Relaxed structures: Ag(001) on SiO2(0001) (quartz structure)

The metal film is strained to fit the substrate, and the learned potential PET-MAD placed it. DFT then relaxed the substrate's upper half and the film's two nearest planes, with the rest of the film rigid.

The substrate's slab alone (90 O and 45 Si atoms), relaxed in r2SCAN+rVV10:
135
Lattice="-7.3092 4.2199 0 -2.4364 -12.6599 0 0 0 33.7113" pbc="T T F"
O -7.515 -8.72 5.5
O -2.642 -8.72 5.5
O -5.078 -4.5 5.5
O -7.515 -0.28 5.5
O -2.642 -0.28 5.5
O -5.462 -10.373 5.584
O -7.899 -6.153 5.584
O -3.026 -6.153 5.584
O -5.462 -1.933 5.584
O -0.59 -1.933 5.584
O -2.652 -11.983 5.731
O -5.089 -7.763 5.731
O -7.525 -3.543 5.731
O -2.652 -3.543 5.731
O -5.089 0.677 5.731
Si -6.052 -8.987 6.124
Si -8.489 -4.767 6.124
Si -3.616 -4.767 6.124
Si -6.052 -0.547 6.124
Si -1.179 -0.547 6.124
Si -8.427 -7.563 6.151
Si -3.554 -7.563 6.151
Si -5.991 -3.343 6.151
Si -1.118 -3.343 6.151
Si -3.554 0.877 6.151
O -6.196 -9.103 7.738
O -8.633 -4.883 7.738
O -3.76 -4.883 7.738
O -6.196 -0.663 7.738
O -1.324 -0.663 7.738
O -8.295 -7.615 7.778
O -3.422 -7.615 7.778
O -5.859 -3.395 7.778
O -0.986 -3.395 7.778
O -3.423 0.825 7.778
Si -7.375 -8.571 8.711
Si -2.503 -8.571 8.711
Si -4.939 -4.351 8.711
Si -7.375 -0.131 8.711
Si -2.503 -0.131 8.711
O -3.466 -9.734 9.27
O -5.902 -5.514 9.27
O -8.339 -1.294 9.27
O -3.466 -1.294 9.27
O -5.902 2.926 9.27
O -6.67 -7.883 9.984
O -1.797 -7.883 9.984
O -4.233 -3.663 9.984
O -6.67 0.557 9.984
O -1.797 0.557 9.984
Si -3.575 -10.738 10.525
Si -6.011 -6.518 10.525
Si -8.447 -2.298 10.525
Si -3.575 -2.298 10.525
Si -6.011 1.922 10.525
O -9.405 -6.737 11.128
O -4.532 -6.737 11.128
O -6.968 -2.517 11.128
O -2.095 -2.517 11.128
O -4.532 1.703 11.128
O -4.524 -10.173 11.707
O -6.96 -5.953 11.707
O -2.087 -5.953 11.707
O -4.524 -1.733 11.707
O -6.96 2.487 11.707
Si -6.004 -10.398 12.306
Si -8.44 -6.179 12.306
Si -3.567 -6.179 12.306
Si -6.004 -1.959 12.306
Si -1.131 -1.959 12.306
O -6.495 -8.99 12.927
O -8.932 -4.77 12.927
O -4.059 -4.77 12.927
O -6.495 -0.551 12.927
O -1.623 -0.55 12.927
O -8.433 -7.302 13.474
O -3.561 -7.302 13.474
O -5.997 -3.082 13.474
O -1.124 -3.082 13.474
O -3.561 1.138 13.474
Si -7.493 -8.458 14.089
Si -2.62 -8.458 14.089
Si -5.057 -4.238 14.089
Si -7.493 -0.018 14.089
Si -2.62 -0.018 14.089
O -3.468 -9.719 14.622
O -5.904 -5.499 14.622
O -8.341 -1.28 14.622
O -3.468 -1.279 14.622
O -5.904 2.94 14.622
O -6.703 -7.851 15.357
O -1.83 -7.851 15.357
O -4.267 -3.632 15.357
O -6.703 0.588 15.357
O -1.83 0.588 15.357
Si -3.726 -10.657 15.905
Si -6.163 -6.437 15.905
Si -1.29 -6.437 15.905
Si -3.726 -2.217 15.905
Si -6.163 2.003 15.905
O -2.44 -10.978 16.839
O -4.877 -6.758 16.839
O -7.313 -2.538 16.839
O -2.44 -2.538 16.839
O -4.877 1.682 16.839
O -4.77 -9.888 16.874
O -7.207 -5.668 16.874
O -2.334 -5.668 16.874
O -4.77 -1.448 16.874
O -7.207 2.772 16.874
Si -2.33 -11.058 18.464
Si -4.75 -9.71 18.487
Si -4.767 -6.838 18.464
Si -7.186 -5.491 18.487
Si -2.313 -5.491 18.487
Si -7.203 -2.618 18.464
Si -2.33 -2.618 18.464
Si -4.75 -1.271 18.487
Si -4.767 1.602 18.464
Si -7.186 2.949 18.487
O -9.046 -8.266 18.89
O -4.173 -8.266 18.89
O -6.609 -4.046 18.89
O -1.737 -4.046 18.89
O -4.173 0.174 18.89
O -6.246 -9.893 19.025
O -8.683 -5.673 19.025
O -3.81 -5.673 19.025
O -6.246 -1.453 19.025
O -1.373 -1.453 19.025
O -3.79 -10.845 19.114
O -6.226 -6.625 19.114
O -1.353 -6.625 19.114
O -3.79 -2.405 19.114
O -6.226 1.814 19.114

The strained film alone (48 Ag atoms), relaxed in r2SCAN+rVV10:
48
Lattice="-7.3092 4.2199 0 -2.4364 -12.6599 0 0 0 33.7113" pbc="T T F"
Ag -5.374 -9.406 21.536
Ag -2.532 -8.703 21.536
Ag -9.029 -7.296 21.536
Ag -6.187 -6.593 21.536
Ag -3.344 -5.89 21.536
Ag -6.999 -3.78 21.536
Ag -4.156 -3.076 21.536
Ag -1.314 -2.373 21.536
Ag -7.811 -0.966 21.536
Ag -4.968 -0.263 21.536
Ag -2.126 0.44 21.536
Ag -5.781 2.55 21.536
Ag -3.546 -10.461 23.492
Ag -7.201 -8.351 23.492
Ag -4.358 -7.648 23.492
Ag -1.516 -6.944 23.492
Ag -8.013 -5.538 23.492
Ag -5.17 -4.834 23.492
Ag -2.328 -4.131 23.492
Ag -5.982 -2.021 23.492
Ag -3.14 -1.318 23.492
Ag -0.298 -0.614 23.492
Ag -6.795 0.792 23.492
Ag -3.952 1.496 23.492
Ag -5.37 -9.403 25.487
Ag -2.528 -8.7 25.487
Ag -9.025 -7.293 25.487
Ag -6.183 -6.59 25.487
Ag -3.34 -5.887 25.487
Ag -6.995 -3.777 25.487
Ag -4.152 -3.073 25.487
Ag -1.31 -2.37 25.487
Ag -7.807 -0.963 25.487
Ag -4.964 -0.26 25.487
Ag -2.122 0.443 25.487
Ag -5.777 2.553 25.487
Ag -3.543 -10.458 27.525
Ag -7.198 -8.348 27.525
Ag -4.355 -7.645 27.525
Ag -1.513 -6.942 27.525
Ag -8.01 -5.535 27.525
Ag -5.167 -4.832 27.525
Ag -2.325 -4.128 27.525
Ag -5.979 -2.018 27.525
Ag -3.137 -1.315 27.525
Ag -0.295 -0.612 27.525
Ag -6.792 0.795 27.525
Ag -3.949 1.498 27.525
